Relaxed structures: amorphous Sn64Ga29Ge7 oxide

A learned potential made each cell by melting and quenching, and DFT then relaxed it at 0 K.

A cell of the glass, with its volume free (Ga10Ge3O65Sn22), relaxed in r2SCAN+rVV10:
100
Lattice="10.821 0 0 0 10.821 0 0 0 10.821" pbc="T T T"
O 0.599 6.942 0.005
O 10.219 1.408 0.146
O 0.326 4.191 0.105
O 7.119 4.986 0.144
Sn 8.336 6.498 0.105
O 6.334 10.326 0.18
O 0.996 9.694 0.334
O 3.67 9.575 0.433
Ge 7.069 3.344 0.642
O 2.074 1.059 1.182
O 2.923 3.846 1.191
O 8.405 0.429 1.57
Sn 3.796 2.135 1.556
Ge 1.278 4.139 1.571
O 5.647 3.318 1.706
O 9.553 6.025 1.693
Ga 2.302 10.019 1.737
O 8.468 3.136 1.771
Ga 0.347 7.116 1.935
O 2.174 7.98 1.88
Ga 9.857 1.752 1.958
O 5.085 6.519 2.136
Sn 6.542 10.464 2.216
O 7.725 8.773 2.31
O 1.502 5.674 2.444
O 5.029 0.863 2.617
O 0.131 3.237 2.589
Ga 3.247 6.504 2.71
Ga 5.575 4.785 2.798
O 7.298 5.5 3.038
Sn 9.094 4.552 3.116
O 10.588 0.567 3.284
Sn 6.488 7.441 3.348
O 10.426 8.207 3.313
O 5.307 9.105 3.311
O 3.084 2.144 3.61
Sn 9.18 9.813 3.571
O 2.424 10.209 3.597
O 3.966 4.733 3.666
O 7.69 0.269 3.959
Sn 1.492 1.115 4.298
O 10.374 5.601 4.315
Ga 4.705 1.599 4.398
O 3.411 7.224 4.407
O 8.968 3.236 4.568
O 6.141 2.63 4.676
O 7.909 8.032 4.728
Sn 3.835 9.137 4.803
O 5.858 6.283 5.067
Sn 9.858 7.389 5.215
O 0.98 2.834 5.321
Sn 7.818 1.881 5.418
O 4.4 0.175 5.523
O 9.86 9.479 5.528
Ga 0.475 4.595 5.579
Sn 4.086 5.373 5.573
O 2.077 5.45 5.855
O 5.46 8.754 6.111
O 1.549 0.575 6.23
O 8.511 6.115 6.169
O 2.491 8.802 6.291
O 9.528 1.295 6.472
O 4.325 3.603 6.457
Sn 6.859 7.345 6.476
O 7.296 0.242 6.551
O 0.122 7.097 6.774
Ga 5.606 10.456 6.95
Sn 0.415 2.068 7.144
O 10.319 4.015 7.111
O 7.402 3.173 7.245
Sn 2.037 6.95 7.267
Sn 9.094 10.275 7.269
O 4.06 6.445 7.42
Ga 1.787 9.983 7.545
Sn 8.523 4.804 7.624
O 7.982 8.543 7.694
Sn 5.466 3.02 7.939
O 6.696 5.883 7.935
O 5.153 1.105 8.1
O 0.086 10.556 8.255
O 1.551 5.454 8.565
O 5.437 9.457 8.643
O 1.861 8.369 8.665
O 1.048 2.302 8.948
O 2.686 0.05 8.966
O 8.292 10.671 9.1
O 9.404 5.563 9.343
Sn 5.049 6.093 9.262
O 5.064 4.14 9.463
Sn 7.21 9.021 9.618
Ge 0.376 5.497 9.778
Sn 4.544 10.817 9.855
Sn 1.062 0.651 10.107
O 7.356 2.273 10.156
O 6.436 7.269 10.225
O 3.566 6.62 10.418
O 8.855 8.322 10.549
Ga 8.464 0.861 10.569
O 4.522 1.759 10.626
Sn 2.317 8.129 10.562

A cell of the glass, with its volume free (Ga10Ge2O65Sn23), relaxed in r2SCAN+rVV10:
100
Lattice="10.7355 0 0 0 10.7355 0 0 0 10.7355" pbc="T T T"
O 8.788 6.888 0.095
Sn 4.474 1.249 0.547
O 2.436 1.166 0.751
Sn 4.951 4.824 0.787
O 8.401 3.94 0.885
O 6.423 6.298 0.905
Sn 8.316 10.619 0.886
O 10.446 10.137 0.964
O 0.191 2.265 1.248
O 0.607 7.391 1.269
O 2.416 3.876 1.369
Ge 3.836 8.006 1.379
Ga 8.279 5.749 1.463
O 2.669 9.254 1.525
O 4.994 2.914 1.634
O 3.237 6.367 1.582
O 5.297 10.731 1.763
Sn 1.266 5.534 1.899
Ga 9.514 3.045 2.088
O 8.271 1.452 2.177
O 7.978 9.134 2.161
O 9.9 5.19 2.444
Sn 0.826 9.133 2.397
Sn 1.8 1.988 2.458
O 5.08 8.144 2.646
O 5.136 5.049 2.9
O 7.583 6.144 3.224
O 1.226 0.213 3.301
Ga 5.297 9.936 3.329
O 3.473 1.622 3.547
O 0.773 3.328 3.494
Sn 4.657 3.231 3.646
Ga 5.755 6.67 3.641
O 10.177 8.239 3.712
O 8.859 3.242 3.823
O 1.406 5.799 3.856
Sn 7.774 1.543 4.136
Sn 8.336 9.09 4.111
O 1.936 8.694 4.232
O 6.778 10.538 4.254
Sn 8.82 5.13 4.367
O 9.327 0.164 4.567
O 6.208 2.744 4.714
O 6.62 7.98 4.798
O 4.259 9.841 4.874
Sn 2.372 10.63 5.001
O 3.435 4.01 5.079
Sn 0.819 7.291 5.108
Sn 1.424 4.037 5.19
O 4.547 6.663 5.161
O 1.623 1.704 5.574
O 9.842 6.25 5.616
O 8.094 1.835 6.115
Sn 5.097 8.382 6.141
O 7.991 4.635 6.161
O 8.455 9.026 6.165
O 1.815 5.839 6.284
Sn 9.117 0.211 6.61
Sn 3.789 5.41 6.582
O 0.157 3.503 6.693
O 0.168 8.317 6.68
Ga 6.929 3.139 6.798
O 2.46 9.669 6.884
O 5.268 4.091 7.153
Ga 1.221 1.933 7.39
Ga 9.455 4.457 7.411
Sn 9.079 7.638 7.448
O 0.113 0.383 7.508
O 3.207 1.519 7.577
O 4.253 7.076 7.649
O 5.153 9.733 7.559
O 2.851 4.023 7.91
O 5.894 1.876 7.962
Ge 4.331 2.824 8.127
Ga 0.917 9.25 8.107
O 7.196 7.401 8.205
O 8.132 10.636 8.239
O 8.294 3.328 8.31
Ga 3.365 10.544 8.284
O 9.848 5.99 8.358
Sn 6.34 0.021 8.876
O 10.005 8.619 9.041
O 1.721 7.622 9.128
O 0.966 2.472 9.226
Ga 3.45 7.091 9.318
O 1.712 10.391 9.367
O 4.492 10.704 9.73
O 3.918 2.736 9.891
Sn 2.195 3.908 9.973
O 6.158 4.184 10.042
O 3.656 5.367 9.998
Sn 7.662 2.887 10.114
Sn 10.71 7.013 10.067
Sn 6.92 7.532 10.161
O 9.164 1.259 10.322
O 7.124 9.477 10.365
Sn 0.504 0.88 10.471
O 4.652 7.948 10.472
O 6.586 1.267 10.572
O 0.722 5.185 10.596

A cell of the glass, with its volume free (Ga10Ge2O63Sn22), relaxed in r2SCAN+rVV10:
97
Lattice="10.6744 0 0 0 10.6744 0 0 0 10.6744" pbc="T T T"
Sn 9.709 2.921 0.171
Sn 4.957 4.335 0.204
O 0.631 4.175 0.298
Sn 3.802 0.863 0.359
Sn 6.967 1.315 0.475
O 0.85 6.762 0.518
Sn 4.334 7.938 0.459
O 5.263 6.182 0.816
O 3.308 9.61 0.798
O 0.654 9.578 1.211
Ga 10.075 0.135 1.323
O 5.567 0.177 1.349
O 3.256 4.488 1.393
O 0.034 1.896 1.615
O 8.511 6.967 1.558
Sn 1.861 2.922 1.694
O 9.076 4.195 1.653
Sn 10.3 5.794 1.75
O 5.737 8.277 2.011
O 6.449 4.424 2.055
O 3.022 7.446 2.077
O 3.387 1.654 2.24
O 7.791 1.764 2.24
O 8.692 9.946 2.247
Sn 6.643 6.462 2.272
Sn 2.14 9.237 2.412
O 1.112 4.835 2.846
Ga 8.998 8.264 3.014
Ga 5.302 9.801 2.975
Sn 2.873 5.727 3.064
Sn 7.68 3.452 3.301
O 10.391 7.076 3.361
O 3.573 10.141 3.574
Ga 8.234 0.418 3.74
O 1.727 2.588 3.786
O 4.619 5.341 3.808
O 7.635 7.125 3.962
O 1.006 9.103 4.013
O 10.052 1.132 4.167
Ga 3.165 1.344 4.158
O 9.327 4.151 4.232
O 6.519 10.299 4.276
Ga 0.057 2.893 4.498
O 7.616 1.948 4.747
O 5.178 8.101 4.692
O 8.91 9.435 4.724
O 4.776 2.209 4.762
O 2.545 6.847 4.818
O 6.851 4.573 4.926
Ga 0.75 7.399 4.975
Sn 0.127 10.339 5.317
Sn 4.826 4.272 5.478
Sn 8.483 5.68 5.485
O 2.018 0.514 5.625
Sn 7.007 8.63 5.575
O 10.505 5.954 5.753
Ge 3.99 7.569 5.876
Sn 6.225 1.404 6.064
O 3.002 3.881 6.101
O 0.152 3.23 6.324
O 0.216 8.595 6.358
O 7.949 7.213 6.575
O 4.5 6.022 6.732
O 4.791 0.202 6.786
O 2.943 8.585 6.835
O 7.273 10.21 6.935
O 10.3 0.617 7.061
O 5.625 3.24 7.098
O 5.534 8.16 7.206
Ga 10.663 5.043 7.324
O 8.747 4.754 7.401
Sn 2.86 10.535 7.429
O 7.733 1.945 7.507
Ge 0.52 2.108 7.62
O 2.237 1.803 7.914
Ga 2.976 3.548 7.858
Sn 7.248 3.743 8.273
O 1.229 4.194 8.367
Sn 0.254 8.5 8.352
Sn 5.722 9.767 8.384
Sn 8.728 0.438 8.466
O 0.524 6.554 8.485
Ga 5.124 6.694 8.472
O 1.468 9.95 8.734
O 10.054 2.239 8.933
O 9.238 9.263 8.945
O 6.075 5.153 9.166
O 4.09 10.651 9.18
O 6.911 0.257 9.448
O 3.5 4.347 9.424
O 3.406 6.919 9.584
O 5.698 8.18 9.683
Sn 1.801 5.579 9.88
O 7.768 3.119 10.145
O 2.264 1.996 10.607
O 8.975 0.871 10.668
O 5.276 2.391 10.652

A cell of the glass, with its volume free (Ga10Ge3O65Sn22), relaxed in r2SCAN+rVV10:
100
Lattice="10.6948 0 0 0 10.6948 0 0 0 10.6948" pbc="T T T"
O 4.24 8.698 0.045
Ge 0.058 6.829 0.15
O 1.781 3.674 0.346
Sn 0.365 9.882 0.334
O 7.399 2.261 0.413
O 1.517 7.993 0.538
O 6.441 4.781 0.63
Sn 6.206 8.616 0.55
O 6.255 0.024 0.684
O 1.197 1.014 0.852
O 9.222 0.067 1
O 9.93 3.409 1.112
O 4.186 2.193 1.211
Sn 3.303 7.289 1.195
O 10.582 6.199 1.81
O 5.318 7.123 1.788
O 7.692 8.36 1.913
Sn 6.018 1.623 1.964
Ga 2.594 1.478 2.08
Sn 0.871 4.392 2.056
O 2.566 5.565 2.214
O 0.049 9.25 2.263
Sn 6.194 5.477 2.493
Sn 8.753 9.814 2.697
O 6.54 3.393 2.857
O 1.626 2.795 3.08
O 8.098 5.398 3.122
O 3.049 7.955 3.103
O 2.424 0.051 3.248
O 7.253 0.424 3.265
Ga 1.497 8.938 3.426
O 4.848 1.169 3.517
Ga 9.783 6.34 3.591
O 10.46 4.566 3.794
O 4.828 5.386 3.964
Ga 3.081 6.187 3.955
O 9.329 2.277 4.256
Sn 7.895 3.606 4.32
O 0.575 7.369 4.257
O 9.569 10.086 4.482
Ge 6.041 0.532 4.713
O 8.846 7.385 4.898
Sn 0.865 3.258 4.994
O 2.147 4.909 5.022
Sn 2.928 0.236 5.234
O 1.482 9.51 5.239
O 6.625 2.141 5.358
O 4.769 10.273 5.509
O 2.68 2.254 5.646
O 7.195 4.94 5.633
Sn 10.351 8.601 5.729
Sn 9.059 0.944 5.776
Ga 5.324 5.341 5.793
O 3.372 6.884 5.79
O 5.892 7.275 5.793
O 7.316 10.499 5.891
O 0.267 1.614 6.144
Ga 7.685 6.784 6.204
O 0.131 4.5 6.506
O 4.936 3.712 6.582
Sn 1.604 6.083 6.634
O 8.491 2.79 6.826
Ge 4.553 7.603 7.065
O 9.903 10.165 7.056
O 0.272 7.4 7.169
O 2.665 0.046 7.281
Sn 6.511 2.612 7.413
O 8.008 8.307 7.356
Sn 3.289 2.939 7.464
Ga 9.387 4.263 7.596
Ga 6.906 9.803 7.631
O 8.513 5.895 7.708
O 5.15 6.018 7.724
O 2.485 4.774 7.849
Sn 0.769 0.485 7.864
O 5.199 9.114 7.908
O 4.804 1.676 8.144
O 3.058 7.796 8.07
O 7.278 0.861 8.331
O 1.602 2.225 8.619
O 6.889 3.964 8.929
Sn 3.352 9.547 8.963
Sn 8.373 7.404 9.124
O 1.29 9.782 9.249
O 9.633 3.513 9.258
O 10.037 0.843 9.481
O 4.036 3.69 9.451
Sn 5.466 5.314 9.57
Ga 2.427 4.902 9.743
O 0.839 5.829 9.67
O 7.502 9.324 9.656
O 6.509 7.063 9.866
Ga 4.245 1.926 10.029
O 3.439 0.376 10.153
Sn 7.985 0.542 10.193
O 9.898 8.28 10.219
Sn 0.353 2.448 10.307
O 3.755 6 10.409
O 8.981 5.991 10.479
Sn 8.287 4.08 10.687

A cell of the glass, with its volume free (Ga10Ge2O63Sn22), relaxed in r2SCAN+rVV10:
97
Lattice="10.5766 0 0 0 10.5766 0 0 0 10.5766" pbc="T T T"
O 5.618 7.666 0.143
O 2.05 2.408 0.39
O 5.228 2.23 0.545
O 4.892 5.148 0.509
O 3.691 10.404 0.456
Sn 8.104 0.819 0.71
Sn 1.8 0.302 0.789
O 9.245 2.452 1.148
Sn 3.861 3.512 1.075
Sn 10.2 8.054 1.213
O 7.923 4.669 1.305
Sn 6.606 6.162 1.262
O 3.309 7.435 1.368
Sn 4.734 9.014 1.414
O 8.228 7.534 1.499
Sn 0.521 3.192 1.635
O 6.477 10.126 1.687
O 2.251 4.521 1.79
O 9.112 9.962 1.771
O 1.021 9.359 1.921
O 0.895 1.275 2.34
O 0.368 6.587 2.282
O 7.264 1.804 2.363
Ga 8.202 3.4 2.563
O 4.587 2.802 2.821
Sn 2.25 6.382 2.814
O 5.763 7.903 2.849
O 5.918 5.314 2.996
Sn 7.702 8.732 3.043
Sn 5.689 0.988 3.187
O 4.236 10.136 3.192
O 10.049 3.662 3.261
Ga 10.484 10.51 3.255
O 2.886 7.865 4.04
O 8.101 6.885 4.148
O 9.418 9.165 4.121
O 2.644 4.947 4.315
O 9.281 1.164 4.429
O 2.898 1.698 4.351
O 7.811 3.741 4.382
Sn 4.746 8.661 4.51
O 6.704 9.862 4.46
Sn 4.03 3.301 4.675
Sn 6.661 5.585 4.826
O 1.121 10.193 4.862
O 5.564 1.813 5.022
Ge 9.466 3.025 4.965
O 0.781 6.877 5.248
Ge 1.761 1.169 5.525
O 0.654 2.59 5.471
O 5.326 7.071 5.533
Ga 1.731 8.463 5.498
O 10.012 4.696 5.631
Sn 9.42 6.674 5.719
O 5.369 4.361 5.767
Sn 8.674 10.231 5.757
Sn 1.4 4.599 5.898
O 3.619 8.911 6.262
Ga 6.724 2.15 6.405
O 8.546 2.582 6.52
O 3.064 3.527 6.483
O 8.716 8.397 6.542
O 7.674 5.888 6.602
O 7.19 0.374 6.952
O 2.387 0.903 7.099
O 9.96 0.247 7.292
Ga 4.677 7.477 7.273
O 1.231 8.609 7.42
Ga 4.466 4.2 7.551
O 1.78 5.498 7.615
O 5.685 2.783 7.804
O 9.865 6.466 7.871
O 6.225 8.206 7.933
O 0.566 3.04 8.053
Sn 2.816 9.845 8.092
Sn 7.973 7.174 8.241
Sn 9.498 2.004 8.27
O 4.681 5.876 8.251
O 4.706 10.569 8.373
Ga 0.966 7.019 8.507
Ga 6.75 9.888 8.451
O 3.5 8.071 8.756
Ga 10.16 9.711 8.876
O 8.354 9.016 9.093
O 8.152 3.078 9.192
O 3.58 3.503 9.245
Sn 5.07 1.664 9.317
Sn 1.621 4.127 9.257
O 1.43 10.4 9.466
O 6.809 0.656 9.741
O 7.683 5.989 9.818
O 9.624 0.687 9.872
O 0.127 8.132 9.883
O 1.995 6.032 9.959
Sn 3.918 6.615 10.086
Ga 8.71 4.449 10.206
O 0.015 4.368 10.556

A cell of the glass, with its volume free (Ga10Ge3O65Sn22), relaxed in r2SCAN+rVV10:
100
Lattice="10.6672 0 0 0 10.6672 0 0 0 10.6672" pbc="T T T"
O 0.835 0.545 0.005
Ga 7.754 2.407 0.104
Sn 5.559 10.445 0.237
O 8.558 0.748 0.329
O 7.302 9.257 0.304
O 3.215 6.152 0.542
O 8.903 6.933 0.508
O 1.987 9.033 0.614
Sn 10.212 5.111 0.849
O 4.852 8.475 0.811
Sn 4.916 4.706 0.859
O 4.005 0.736 0.994
O 1.334 4.112 1.048
O 9.126 3.525 1.089
O 6.624 3.631 1.074
Ge 3.224 7.871 1.085
O 6.125 6.214 1.66
O 1.914 1.691 1.842
O 9.994 9.283 1.771
O 6.461 0.737 1.888
O 0.399 6.478 2.009
Sn 0.868 10.576 1.982
O 4.161 3.365 2.206
Sn 8.264 10.392 2.208
Ga 7.877 4.151 2.344
Ga 9.515 7.577 2.363
O 9.947 1.036 2.494
O 2.793 7.833 2.808
O 7.805 8.374 2.774
Sn 4.737 1.474 2.888
Sn 2.078 3.382 2.891
O 8.522 5.76 2.935
O 4.754 10.247 3.445
O 2.728 5.136 3.512
Sn 6.879 6.821 3.621
O 8.059 2.919 3.676
Sn 1.451 6.588 3.825
O 1.662 10.032 3.814
O 0.256 3.368 3.95
Ga 9.488 1.744 4.087
O 3.011 1.983 4.107
O 10.36 7.603 4.12
O 8.2 0.171 4.195
O 6.078 5.05 4.337
O 5.092 7.46 4.251
Sn 3.648 8.963 4.323
O 5.486 2.273 4.644
Sn 6.98 3.492 5.276
Ga 4.563 5.929 5.287
O 2.857 7.29 5.349
Ga 10.594 4.219 5.54
O 7.745 7.083 5.488
O 10.301 1.157 5.606
O 1.017 5.674 5.642
Sn 1.174 10.628 5.737
O 8.754 4.478 5.821
Ga 9.625 7.806 5.798
Sn 3.846 2.532 5.852
O 3.174 10.164 5.966
Ga 7.727 10.612 6.006
O 3.922 4.447 6.14
O 7.611 1.796 6.233
O 0.681 8.756 6.325
O 5.982 9.464 6.385
O 2.033 1.944 6.52
O 8.555 9.068 6.599
O 5.553 6.708 6.891
Ge 6.946 7.986 6.878
Sn 1.682 7.124 7.109
O 10.037 6.639 7.246
O 4.792 1.417 7.301
O 10.526 3.506 7.322
O 6.594 3.873 7.296
Sn 4.302 10.043 7.658
Ge 0.828 2.111 7.796
Sn 8.594 4.327 7.829
O 0.475 0.383 7.884
O 3.444 8.171 7.915
O 7.637 0.177 8.082
Sn 6.644 1.908 8.065
O 2.794 5.685 8.226
Ga 4.444 6.625 8.362
O 7.506 7.808 8.645
O 8.331 2.729 9.007
O 1.09 7.771 8.951
O 2.906 0.153 9.056
Sn 9.637 7.184 9.13
O 5.448 9.575 9.15
O 1.55 2.834 9.242
O 8.431 5.514 9.311
Sn 1.151 9.713 9.403
O 9.82 9.163 9.503
Ga 8.346 10.197 9.593
O 0.28 5.499 9.72
O 5.462 5.994 9.796
Sn 2.149 4.812 9.919
O 6.096 1.62 9.982
O 3.733 3.579 10.246
Sn 2.611 1.667 10.558
Sn 6.771 7.307 10.657
